Relaxed structures from a DFT study of these cases:
- RuO4 adsorbed on a full inhibitor layer of ethanol (bound by EtOH → C2H5O* + ½ H2; 4.7 per nm²) on bare Cu(111)
- the reaction RuO4 → RuO3* + O* at a full inhibitor layer of ethanol (bound by EtOH → C2H5O* + ½ H2; 4.7 per nm²) on bare Cu(111)
- RuO4 adsorbed on a full inhibitor layer of ethanol (bound by EtOH → C2H5O* + ½ H2; 4.7 per nm²), less one molecule per cell, on bare Cu(111)
- the reaction RuO4 → RuO3* + O* at a full inhibitor layer of ethanol (bound by EtOH → C2H5O* + ½ H2; 4.7 per nm²), less one molecule per cell, on bare Cu(111)

They can include metastable forms and reference structures, such as a clean host or a free molecule. Learned potentials proposed many of the starting structures, and made any amorphous part.

A slab (C12Cu108H30O10Ru), relaxed in r2SCAN+rVV10 with the first 54 atoms held:
161
Lattice="13.0813 0 0 -6.5407 11.3288 0 0 0 22.5" pbc="T T F"
Cu 2.907 0 6
Cu 7.267 0 6
Cu 11.628 0 6
Cu 0.727 1.259 6
Cu 5.087 1.259 6
Cu 9.448 1.259 6
Cu -1.454 2.518 6
Cu 2.907 2.518 6
Cu 7.267 2.518 6
Cu 0.727 3.776 6
Cu 5.087 3.776 6
Cu 9.448 3.776 6
Cu -1.454 5.035 6
Cu 2.907 5.035 6
Cu 7.267 5.035 6
Cu -3.634 6.294 6
Cu 0.727 6.294 6
Cu 5.087 6.294 6
Cu -1.454 7.553 6
Cu 2.907 7.553 6
Cu 7.267 7.553 6
Cu -3.634 8.811 6
Cu 0.727 8.811 6
Cu 5.087 8.811 6
Cu -5.814 10.07 6
Cu -1.453 10.07 6
Cu 2.907 10.07 6
Cu 1.454 0 8.056
Cu 5.814 0 8.056
Cu 10.174 0 8.056
Cu -0.727 1.259 8.056
Cu 3.634 1.259 8.056
Cu 7.994 1.259 8.056
Cu 1.454 2.518 8.056
Cu 5.814 2.518 8.056
Cu 10.174 2.518 8.056
Cu -0.727 3.776 8.056
Cu 3.634 3.776 8.056
Cu 7.994 3.776 8.056
Cu -2.907 5.035 8.056
Cu 1.454 5.035 8.056
Cu 5.814 5.035 8.056
Cu -0.727 6.294 8.056
Cu 3.634 6.294 8.056
Cu 7.994 6.294 8.056
Cu -2.907 7.553 8.056
Cu 1.454 7.553 8.056
Cu 5.814 7.553 8.056
Cu -5.087 8.811 8.056
Cu -0.727 8.811 8.056
Cu 3.634 8.811 8.056
Cu -2.907 10.07 8.056
Cu 1.454 10.07 8.056
Cu 5.814 10.07 8.056
Cu 2.175 1.246 10.081
Cu 10.901 1.245 10.144
Cu 6.506 1.264 10.095
Cu -0.016 2.527 10.114
Cu 4.346 2.484 10.104
Cu 8.713 2.504 10.105
Cu 2.169 3.768 10.114
Cu 6.552 3.763 10.123
Cu 10.893 3.769 10.082
Cu -0.019 5.026 10.109
Cu 4.331 5.014 10.09
Cu 8.715 5.028 10.113
Cu -2.188 6.289 10.134
Cu 2.16 6.271 10.08
Cu 6.544 6.278 10.076
Cu 8.721 7.542 10.103
Cu 4.367 7.552 10.093
Cu -2.189 8.802 10.106
Cu 2.173 8.803 10.09
Cu 6.541 8.786 10.113
Cu -0.013 10.04 10.07
Cu 4.356 10.056 10.117
Cu -2.19 11.318 10.123
Cu 2.192 11.316 10.073
Cu 6.526 11.299 10.077
Cu -0.004 7.541 10.16
Cu -4.367 10.062 10.164
Cu 0.729 11.315 11.973
Cu 0.691 1.249 12.052
Cu 2.871 2.567 12.113
Cu 5.079 3.774 12.088
Cu 9.411 3.762 12.097
Cu -1.439 5.048 12.142
Cu 5.071 6.257 12.084
Cu 2.931 7.506 12.067
Cu 7.228 7.555 12.116
Cu -1.443 10.042 12.12
Cu 2.941 10.032 12.146
Cu 11.609 0.026 12.173
Cu 9.472 1.229 12.166
Cu 5.081 1.295 12.241
Cu 7.245 2.519 12.202
Cu 11.631 2.482 12.18
Cu 0.688 3.704 12.157
Cu 2.975 5.037 12.179
Cu 7.205 4.952 12.164
Cu -3.6 6.285 12.155
Cu 0.718 6.321 12.16
Cu -1.405 7.553 12.197
Cu 5.04 8.706 12.163
Cu -3.649 8.844 12.167
Cu 0.765 8.766 12.191
Cu -5.795 10.053 12.164
Cu -3.699 11.296 12.179
O 3.382 1.324 13.526
O 10.811 3.809 13.518
O 1.437 4.996 13.486
O 7.943 6.261 13.46
O 5.773 10.001 13.488
O -0.72 11.204 13.538
O 8.098 1.321 13.577
O 1.641 9.87 13.605
O -2.661 7.99 13.65
Ru 0.832 11.238 14.654
H -0.246 8.236 14.828
H -2.277 9.662 14.811
C 3.516 1.441 14.937
H 5.454 2.379 14.897
H 4.098 3.518 14.881
C 10.649 3.652 14.928
C 1.438 5.091 14.91
C 7.936 6.314 14.885
C -2.367 8.572 14.917
C 5.797 9.973 14.915
H 11.262 1.598 14.963
H 3.331 6.103 15.042
H 1.936 7.19 14.953
H 0.457 0.417 15.067
H 9.596 3.424 15.135
H 7.078 4.358 15.144
H 5.892 5.669 15.07
H -5.154 10.241 15.076
H -0.498 2.753 15.219
H 0.402 5.218 15.246
H 8.934 6.037 15.244
H 7.753 7.351 15.191
H 5.812 8.925 15.24
H 3.902 0.493 15.326
C 4.454 2.571 15.3
H 1.809 4.143 15.317
H 4.867 10.42 15.285
H 2.522 1.609 15.37
C 11.534 2.542 15.445
H -2.186 4.606 15.412
C 6.881 5.39 15.447
C 2.298 6.246 15.371
C -6.074 10.716 15.432
C -1.087 8.011 15.493
H -1.159 6.924 15.596
H -3.211 8.37 15.589
O 0.805 11.239 16.326
H 4.537 2.676 16.385
H 11.423 2.423 16.526
H 6.864 5.435 16.539
H 2.286 6.325 16.461
H -0.874 8.447 16.472
H -6.06 10.733 16.524

A slab (C12Cu108H30O10Ru), relaxed in r2SCAN+rVV10 with the first 54 atoms held:
161
Lattice="13.0813 0 0 -6.5407 11.3288 0 0 0 22.5" pbc="T T F"
Cu 2.907 0 6
Cu 7.267 0 6
Cu 11.628 0 6
Cu 0.727 1.259 6
Cu 5.087 1.259 6
Cu 9.448 1.259 6
Cu -1.454 2.518 6
Cu 2.907 2.518 6
Cu 7.267 2.518 6
Cu 0.727 3.776 6
Cu 5.087 3.776 6
Cu 9.448 3.776 6
Cu -1.454 5.035 6
Cu 2.907 5.035 6
Cu 7.267 5.035 6
Cu -3.634 6.294 6
Cu 0.727 6.294 6
Cu 5.087 6.294 6
Cu -1.454 7.553 6
Cu 2.907 7.553 6
Cu 7.267 7.553 6
Cu -3.634 8.811 6
Cu 0.727 8.811 6
Cu 5.087 8.811 6
Cu -5.814 10.07 6
Cu -1.453 10.07 6
Cu 2.907 10.07 6
Cu 1.454 0 8.056
Cu 5.814 0 8.056
Cu 10.174 0 8.056
Cu -0.727 1.259 8.056
Cu 3.634 1.259 8.056
Cu 7.994 1.259 8.056
Cu 1.454 2.518 8.056
Cu 5.814 2.518 8.056
Cu 10.174 2.518 8.056
Cu -0.727 3.776 8.056
Cu 3.634 3.776 8.056
Cu 7.994 3.776 8.056
Cu -2.907 5.035 8.056
Cu 1.454 5.035 8.056
Cu 5.814 5.035 8.056
Cu -0.727 6.294 8.056
Cu 3.634 6.294 8.056
Cu 7.994 6.294 8.056
Cu -2.907 7.553 8.056
Cu 1.454 7.553 8.056
Cu 5.814 7.553 8.056
Cu -5.087 8.811 8.056
Cu -0.727 8.811 8.056
Cu 3.634 8.811 8.056
Cu -2.907 10.07 8.056
Cu 1.454 10.07 8.056
Cu 5.814 10.07 8.056
Cu 10.893 1.246 10.139
Cu 2.17 1.251 10.088
Cu 6.527 1.265 10.073
Cu -0.007 2.507 10.13
Cu 4.342 2.493 10.11
Cu 8.717 2.507 10.111
Cu 2.173 3.763 10.107
Cu 6.553 3.766 10.113
Cu 10.892 3.767 10.079
Cu -0.017 5.017 10.108
Cu 4.345 5.037 10.113
Cu 8.713 5.027 10.14
Cu -2.187 6.283 10.111
Cu 2.159 6.265 10.076
Cu 6.535 6.28 10.084
Cu 4.373 7.543 10.115
Cu 8.708 7.536 10.097
Cu -2.186 8.8 10.1
Cu 2.169 8.802 10.084
Cu 6.54 8.798 10.108
Cu -0.017 10.045 10.072
Cu -4.367 10.063 10.139
Cu 4.353 10.052 10.11
Cu -2.194 11.318 10.113
Cu 2.191 11.316 10.074
Cu 6.53 11.319 10.101
Cu -0.004 7.537 10.155
Cu 0.721 11.316 11.974
Cu 0.683 1.257 12.14
Cu 0.701 3.73 12.141
Cu 5.081 3.75 12.092
Cu 9.417 3.775 12.135
Cu -1.449 5.049 12.133
Cu 2.912 7.511 12.055
Cu 7.267 7.558 12.122
Cu -3.664 8.839 12.129
Cu -5.788 10.042 12.149
Cu -1.477 10.049 12.139
Cu 2.912 10.03 12.149
Cu 11.588 0.026 12.156
Cu 9.459 1.232 12.172
Cu 5.08 1.289 12.172
Cu 2.944 2.528 12.151
Cu 7.243 2.541 12.196
Cu 11.624 2.479 12.154
Cu 2.962 5.016 12.158
Cu 7.254 4.981 12.174
Cu 0.709 6.321 12.158
Cu 5.051 6.266 12.165
Cu 9.415 6.259 12.151
Cu -1.415 7.554 12.165
Cu 5.024 8.749 12.16
Cu 0.722 8.764 12.182
Cu -3.646 11.296 12.155
O 2.156 1.262 13.517
O 10.876 3.753 13.522
O 1.457 5.019 13.499
O 6.548 6.307 13.536
O -2.916 7.588 13.506
O 5.806 10.054 13.485
O -0.855 11.298 13.537
O 8.057 1.343 13.565
O 1.504 9.945 13.552
Ru 0.714 11.305 14.647
H 3.18 6.592 14.835
C 2.154 1.28 14.944
C 10.724 3.516 14.921
H 8.593 3.714 14.936
H 4.714 4.859 14.851
C 1.56 5.177 14.913
C 6.363 6.234 14.946
H 1.577 7.338 14.88
C -2.831 7.939 14.889
C 5.761 10.18 14.907
H 6.29 4.078 15.03
H -0.688 7.978 14.959
H -2.925 9.029 14.979
H 3.724 10.864 14.999
H 10.688 2.432 15.088
H 3.777 2.683 15.088
H 3.896 9.112 15.111
H 4.271 0.99 15.196
H 9.469 5.235 15.209
H 6.182 11.155 15.176
H 1.898 0.275 15.3
H 1.36 1.965 15.273
H 2.165 4.353 15.31
C 5.69 4.938 15.34
H 0.555 5.093 15.343
H -1.4 6.4 15.345
C 2.178 6.511 15.269
H 5.753 7.092 15.259
H 6.405 9.404 15.34
H -1.473 3.908 15.438
C 9.458 4.165 15.43
H 7.341 6.322 15.433
H -3.68 7.486 15.415
C 4.343 10.063 15.414
C 3.498 1.704 15.488
C -1.516 7.479 15.473
O 0.691 11.272 16.318
H 5.542 4.888 16.422
H 2.261 6.624 16.353
H 9.352 4.026 16.509
H -1.454 7.719 16.537
H 4.311 10.134 16.504
H 3.47 1.767 16.578

A slab (C12Cu108H30O6), relaxed in r2SCAN+rVV10 with the first 54 atoms held:
156
Lattice="13.0813 0 0 -6.5407 11.3288 0 0 0 25" pbc="T T F"
Cu 2.907 0 6
Cu 7.267 0 6
Cu 11.628 0 6
Cu 0.727 1.259 6
Cu 5.087 1.259 6
Cu 9.448 1.259 6
Cu -1.454 2.518 6
Cu 2.907 2.518 6
Cu 7.267 2.518 6
Cu 0.727 3.776 6
Cu 5.087 3.776 6
Cu 9.448 3.776 6
Cu -1.454 5.035 6
Cu 2.907 5.035 6
Cu 7.267 5.035 6
Cu -3.634 6.294 6
Cu 0.727 6.294 6
Cu 5.087 6.294 6
Cu -1.454 7.553 6
Cu 2.907 7.553 6
Cu 7.267 7.553 6
Cu -3.634 8.811 6
Cu 0.727 8.811 6
Cu 5.087 8.811 6
Cu -5.814 10.07 6
Cu -1.453 10.07 6
Cu 2.907 10.07 6
Cu 1.454 0 8.056
Cu 5.814 0 8.056
Cu 10.174 0 8.056
Cu -0.727 1.259 8.056
Cu 3.634 1.259 8.056
Cu 7.994 1.259 8.056
Cu 1.454 2.518 8.056
Cu 5.814 2.518 8.056
Cu 10.174 2.518 8.056
Cu -0.727 3.776 8.056
Cu 3.634 3.776 8.056
Cu 7.994 3.776 8.056
Cu -2.907 5.035 8.056
Cu 1.454 5.035 8.056
Cu 5.814 5.035 8.056
Cu -0.727 6.294 8.056
Cu 3.634 6.294 8.056
Cu 7.994 6.294 8.056
Cu -2.907 7.553 8.056
Cu 1.454 7.553 8.056
Cu 5.814 7.553 8.056
Cu -5.087 8.811 8.056
Cu -0.727 8.811 8.056
Cu 3.634 8.811 8.056
Cu -2.907 10.07 8.056
Cu 1.454 10.07 8.056
Cu 5.814 10.07 8.056
Cu 2.165 1.249 10.094
Cu 6.538 1.247 10.07
Cu 10.899 1.245 10.122
Cu -0.013 2.509 10.134
Cu 4.342 2.498 10.094
Cu 8.724 2.517 10.092
Cu 2.175 3.757 10.11
Cu 6.546 3.773 10.09
Cu 10.893 3.776 10.088
Cu -0.01 5.027 10.117
Cu 4.35 5.033 10.12
Cu 8.718 5.027 10.148
Cu -2.185 6.289 10.119
Cu 2.166 6.267 10.087
Cu 6.542 6.277 10.093
Cu -0.008 7.533 10.141
Cu 4.37 7.539 10.123
Cu 8.713 7.543 10.107
Cu -2.183 8.795 10.085
Cu 2.175 8.797 10.069
Cu 6.534 8.799 10.116
Cu -4.369 10.063 10.145
Cu -0.005 10.062 10.074
Cu 4.36 10.057 10.092
Cu -2.2 11.316 10.096
Cu 2.169 11.315 10.075
Cu 6.529 11.318 10.108
Cu 0.675 1.246 12.144
Cu 5.134 1.236 12.108
Cu 9.386 1.205 12.108
Cu 7.251 2.468 12.115
Cu 0.699 3.721 12.134
Cu 5.094 3.721 12.096
Cu -1.449 5.056 12.132
Cu 2.882 7.566 12.087
Cu 7.269 7.558 12.124
Cu -3.634 8.848 12.143
Cu 0.732 8.835 12.121
Cu -1.418 10.091 12.098
Cu 2.846 10.06 12.101
Cu 0.717 11.314 12.14
Cu 11.552 0.027 12.161
Cu 2.97 2.512 12.155
Cu 11.596 2.468 12.158
Cu 9.386 3.706 12.174
Cu 7.25 4.943 12.185
Cu 2.965 5.019 12.155
Cu 9.411 6.229 12.152
Cu 5.044 6.271 12.168
Cu 0.714 6.354 12.181
Cu -1.395 7.584 12.176
Cu 5.001 8.767 12.161
Cu -5.768 10.048 12.153
Cu -3.578 11.3 12.175
O 2.147 1.256 13.521
O 10.897 3.778 13.536
O 1.454 4.996 13.491
O 6.55 6.302 13.536
O -2.92 7.547 13.5
O 5.812 10.055 13.481
C 2.245 1.158 14.936
C 10.775 3.507 14.927
H 4.747 4.822 14.855
C 1.583 5.057 14.907
C 6.367 6.235 14.943
H 3.182 6.497 14.894
C -2.848 7.847 14.89
C 5.747 10.14 14.901
H 4.355 0.729 14.967
H 8.635 3.624 14.988
H 6.337 4.08 15.047
H 1.572 7.21 15.016
H -0.709 7.807 15.009
H -2.903 8.937 15.016
H 3.64 10.578 14.977
H 3.963 2.447 15.086
H 10.787 2.418 15.075
H 4.025 8.857 15.081
H 1.944 0.146 15.235
H 2.208 4.217 15.235
H 6.062 11.147 15.201
C 5.718 4.929 15.349
H 9.453 5.166 15.27
H -1.478 6.242 15.315
C 2.192 6.372 15.343
H 5.744 7.084 15.255
H 6.464 9.423 15.323
C 3.654 1.447 15.403
H 1.531 1.863 15.383
H -1.431 3.92 15.444
H 0.59 4.929 15.354
H 7.344 6.341 15.431
H -3.724 7.413 15.388
C 4.347 9.855 15.395
C 9.493 4.094 15.474
C -1.563 7.318 15.486
H 5.567 4.887 16.431
H 2.294 6.412 16.431
H 3.723 1.388 16.492
H 4.301 9.911 16.485
H 9.416 3.937 16.554
H -1.521 7.51 16.561

A slab (C12Cu108H30O10Ru), relaxed in r2SCAN+rVV10 with the first 54 atoms held:
161
Lattice="13.0813 0 0 -6.5407 11.3288 0 0 0 22.5" pbc="T T F"
Cu 2.907 0 6
Cu 7.267 0 6
Cu 11.628 0 6
Cu 0.727 1.259 6
Cu 5.087 1.259 6
Cu 9.448 1.259 6
Cu -1.454 2.518 6
Cu 2.907 2.518 6
Cu 7.267 2.518 6
Cu 0.727 3.776 6
Cu 5.087 3.776 6
Cu 9.448 3.776 6
Cu -1.454 5.035 6
Cu 2.907 5.035 6
Cu 7.267 5.035 6
Cu -3.634 6.294 6
Cu 0.727 6.294 6
Cu 5.087 6.294 6
Cu -1.454 7.553 6
Cu 2.907 7.553 6
Cu 7.267 7.553 6
Cu -3.634 8.811 6
Cu 0.727 8.811 6
Cu 5.087 8.811 6
Cu -5.814 10.07 6
Cu -1.453 10.07 6
Cu 2.907 10.07 6
Cu 1.454 0 8.056
Cu 5.814 0 8.056
Cu 10.174 0 8.056
Cu -0.727 1.259 8.056
Cu 3.634 1.259 8.056
Cu 7.994 1.259 8.056
Cu 1.454 2.518 8.056
Cu 5.814 2.518 8.056
Cu 10.174 2.518 8.056
Cu -0.727 3.776 8.056
Cu 3.634 3.776 8.056
Cu 7.994 3.776 8.056
Cu -2.907 5.035 8.056
Cu 1.454 5.035 8.056
Cu 5.814 5.035 8.056
Cu -0.727 6.294 8.056
Cu 3.634 6.294 8.056
Cu 7.994 6.294 8.056
Cu -2.907 7.553 8.056
Cu 1.454 7.553 8.056
Cu 5.814 7.553 8.056
Cu -5.087 8.811 8.056
Cu -0.727 8.811 8.056
Cu 3.634 8.811 8.056
Cu -2.907 10.07 8.056
Cu 1.454 10.07 8.056
Cu 5.814 10.07 8.056
Cu 2.187 1.239 10.082
Cu 10.922 1.242 10.115
Cu 6.541 1.256 10.116
Cu -0.015 2.53 10.117
Cu 4.353 2.486 10.085
Cu 8.729 2.515 10.096
Cu 2.173 3.754 10.123
Cu 6.541 3.776 10.091
Cu 10.868 3.759 10.128
Cu -0.008 5.024 10.108
Cu 4.325 5.019 10.08
Cu 8.723 4.999 10.141
Cu -2.185 6.281 10.12
Cu 2.173 6.283 10.103
Cu 6.549 6.279 10.072
Cu -0.005 7.538 10.122
Cu 8.721 7.54 10.101
Cu 4.348 7.552 10.106
Cu -2.188 8.803 10.081
Cu 2.173 8.8 10.083
Cu 6.527 8.789 10.112
Cu -4.372 10.059 10.148
Cu -0.013 10.061 10.128
Cu 4.343 10.071 10.116
Cu -2.178 11.309 10.111
Cu 2.162 11.301 10.091
Cu 6.533 11.3 10.074
Cu 0.717 1.247 12.05
Cu 9.483 1.187 12.057
Cu 5.132 1.268 12.143
Cu 2.893 2.532 12.139
Cu 7.243 2.56 12.107
Cu 5.068 3.782 12.06
Cu -1.446 5.058 12.134
Cu -3.588 6.272 12.132
Cu 5.068 6.258 12.061
Cu -1.441 7.527 12.14
Cu 7.227 7.563 12.119
Cu -3.676 8.798 12.149
Cu -1.428 10.062 12.143
Cu 7.248 0.001 12.196
Cu 11.623 0.025 12.162
Cu 11.652 2.469 12.184
Cu 0.72 3.707 12.174
Cu 2.973 5.024 12.163
Cu 7.198 5.007 12.154
Cu 0.694 6.312 12.153
Cu 2.931 7.505 12.172
Cu 5.055 8.721 12.155
Cu 0.721 8.797 12.164
Cu -5.781 10.065 12.162
Cu 2.912 10.089 12.192
Cu -3.675 11.286 12.159
Cu 9.401 3.712 12.304
O 2.191 8.785 13.346
O 3.648 1.236 13.484
O -2.044 3.814 13.547
O 1.47 5.044 13.497
O 8.015 6.304 13.468
O -2.211 8.794 13.512
O 5.785 10.009 13.474
O 8.044 3.056 13.84
O 6.806 0.374 14.037
Ru 8.361 1.261 14.277
C 3.794 1.323 14.903
H 5.545 2.572 14.878
H 4.009 3.465 14.895
H 6.226 4.936 14.938
C 1.556 5.126 14.924
C 7.898 6.279 14.892
H 5.782 6.655 14.87
H -0.126 7.83 14.911
C -2.128 8.613 14.927
C 5.792 10.041 14.907
H 0.626 0.361 14.998
H 0.01 2.948 14.972
C -1.966 3.799 14.973
H 3.567 5.872 14.975
H 2.335 7.143 14.997
H 11.771 1.772 15.148
H -0.211 9.58 15.135
H -5.142 10.099 15.071
H 4.349 0.442 15.243
H -2.602 7.655 15.173
H 4.91 10.597 15.24
H 2.792 1.301 15.349
C 4.531 2.585 15.286
H 1.815 4.132 15.305
H -1.688 4.805 15.312
H 0.562 5.383 15.31
H 8.603 5.536 15.28
C 6.486 5.934 15.3
H 8.183 7.267 15.276
H 5.703 9.012 15.272
O 9.584 0.857 15.359
C -0.964 2.766 15.434
H 10.121 3.568 15.371
C 2.581 6.144 15.363
C -0.691 8.633 15.392
H -2.709 9.409 15.409
C -6.011 10.678 15.401
H 4.599 2.68 16.373
H 6.377 5.95 16.387
H -0.848 2.79 16.521
H 2.639 6.168 16.455
H -0.638 8.493 16.474
H -6.001 10.738 16.492

A slab (C12Cu108H30O10Ru, net moment 1.6 μB), relaxed in r2SCAN+rVV10 with the first 54 atoms held:
161
Lattice="13.0813 0 0 -6.5407 11.3288 0 0 0 22.5" pbc="T T F"
Cu 2.907 0 6
Cu 7.267 0 6
Cu 11.628 0 6
Cu 0.727 1.259 6
Cu 5.087 1.259 6
Cu 9.448 1.259 6
Cu -1.454 2.518 6
Cu 2.907 2.518 6
Cu 7.267 2.518 6
Cu 0.727 3.776 6
Cu 5.087 3.776 6
Cu 9.448 3.776 6
Cu -1.454 5.035 6
Cu 2.907 5.035 6
Cu 7.267 5.035 6
Cu -3.634 6.294 6
Cu 0.727 6.294 6
Cu 5.087 6.294 6
Cu -1.454 7.553 6
Cu 2.907 7.553 6
Cu 7.267 7.553 6
Cu -3.634 8.811 6
Cu 0.727 8.811 6
Cu 5.087 8.811 6
Cu -5.814 10.07 6
Cu -1.453 10.07 6
Cu 2.907 10.07 6
Cu 1.454 0 8.056
Cu 5.814 0 8.056
Cu 10.174 0 8.056
Cu -0.727 1.259 8.056
Cu 3.634 1.259 8.056
Cu 7.994 1.259 8.056
Cu 1.454 2.518 8.056
Cu 5.814 2.518 8.056
Cu 10.174 2.518 8.056
Cu -0.727 3.776 8.056
Cu 3.634 3.776 8.056
Cu 7.994 3.776 8.056
Cu -2.907 5.035 8.056
Cu 1.454 5.035 8.056
Cu 5.814 5.035 8.056
Cu -0.727 6.294 8.056
Cu 3.634 6.294 8.056
Cu 7.994 6.294 8.056
Cu -2.907 7.553 8.056
Cu 1.454 7.553 8.056
Cu 5.814 7.553 8.056
Cu -5.087 8.811 8.056
Cu -0.727 8.811 8.056
Cu 3.634 8.811 8.056
Cu -2.907 10.07 8.056
Cu 1.454 10.07 8.056
Cu 5.814 10.07 8.056
Cu 2.185 1.239 10.082
Cu 10.917 1.242 10.121
Cu 6.542 1.252 10.121
Cu -0.017 2.529 10.118
Cu 4.352 2.487 10.082
Cu 8.728 2.517 10.094
Cu 2.171 3.753 10.122
Cu 6.541 3.777 10.092
Cu 10.871 3.759 10.123
Cu -0.007 5.024 10.107
Cu 4.324 5.019 10.079
Cu 8.722 5.001 10.14
Cu -2.185 6.282 10.12
Cu 2.173 6.281 10.101
Cu 6.549 6.28 10.071
Cu -0.005 7.538 10.122
Cu 8.721 7.541 10.102
Cu 4.349 7.552 10.104
Cu -2.187 8.805 10.081
Cu 2.173 8.799 10.082
Cu 6.527 8.789 10.112
Cu -4.372 10.06 10.15
Cu -0.01 10.064 10.132
Cu 4.343 10.071 10.116
Cu -2.178 11.309 10.11
Cu 2.162 11.301 10.093
Cu 6.531 11.3 10.074
Cu 0.716 1.245 12.051
Cu 9.471 1.19 12.062
Cu 5.129 1.268 12.136
Cu 2.892 2.531 12.141
Cu 7.238 2.562 12.107
Cu 5.067 3.782 12.06
Cu -1.445 5.059 12.133
Cu -3.588 6.272 12.133
Cu 5.069 6.256 12.059
Cu -1.442 7.527 12.139
Cu 7.227 7.565 12.118
Cu -1.428 10.064 12.144
Cu 11.617 0.025 12.163
Cu 11.652 2.468 12.186
Cu 0.719 3.705 12.173
Cu 2.972 5.021 12.162
Cu 7.199 5.01 12.153
Cu 0.694 6.311 12.152
Cu 2.934 7.498 12.167
Cu 5.055 8.72 12.154
Cu -3.675 8.799 12.151
Cu 0.722 8.791 12.165
Cu -5.782 10.066 12.165
Cu 2.912 10.085 12.188
Cu -3.676 11.285 12.16
Cu 0.705 11.324 12.213
Cu 9.408 3.713 12.28
O 2.198 8.776 13.339
O 3.653 1.232 13.482
O -2.047 3.815 13.543
O 1.466 5.042 13.495
O 8.012 6.307 13.469
O -2.206 8.796 13.511
O 5.781 10.009 13.472
O 8.038 3.084 13.871
O 6.865 0.272 14.096
Ru 8.324 1.315 14.292
C 3.807 1.306 14.902
H 5.539 2.581 14.877
H 3.992 3.451 14.913
H 6.202 4.958 14.934
C 1.555 5.119 14.922
C 7.886 6.287 14.892
H 5.773 6.68 14.858
H -0.155 7.745 14.898
C -2.123 8.608 14.926
C 5.776 10.047 14.905
H 0.613 0.364 15.002
H 0.002 2.935 14.965
C -1.962 3.811 14.97
H 3.565 5.869 14.97
H 2.33 7.137 15.002
H -0.167 9.499 15.125
H -5.158 10.1 15.085
H 4.38 0.431 15.227
H 11.747 1.779 15.17
H -2.632 7.668 15.171
H 4.893 10.607 15.228
O 9.596 0.845 15.33
C 4.528 2.575 15.293
H 1.817 4.123 15.299
H -1.675 4.818 15.297
H 0.563 5.371 15.313
H 8.583 5.54 15.285
C 6.469 5.955 15.293
H 8.176 7.273 15.274
H 5.681 9.019 15.273
H 2.809 1.264 15.355
C -0.97 2.772 15.436
H 10.125 3.593 15.374
C 2.58 6.136 15.362
C -0.684 8.572 15.383
H -2.67 9.425 15.413
C -6.029 10.681 15.407
H 4.603 2.66 16.38
H 6.355 5.977 16.38
H -0.847 2.811 16.522
H 2.641 6.156 16.454
H -0.631 8.428 16.465
H -6.027 10.744 16.498
